Relaxed crystal structures

NiSi (P213), relaxed in PBEsol:
{"group": "P2_13", "cell": {"a": 4.468}, "sites": [["Ni", "4a", 0.1011, 0.1011, 0.1011], ["Si", "4a", 0.4036, 0.4036, 0.4036]]}
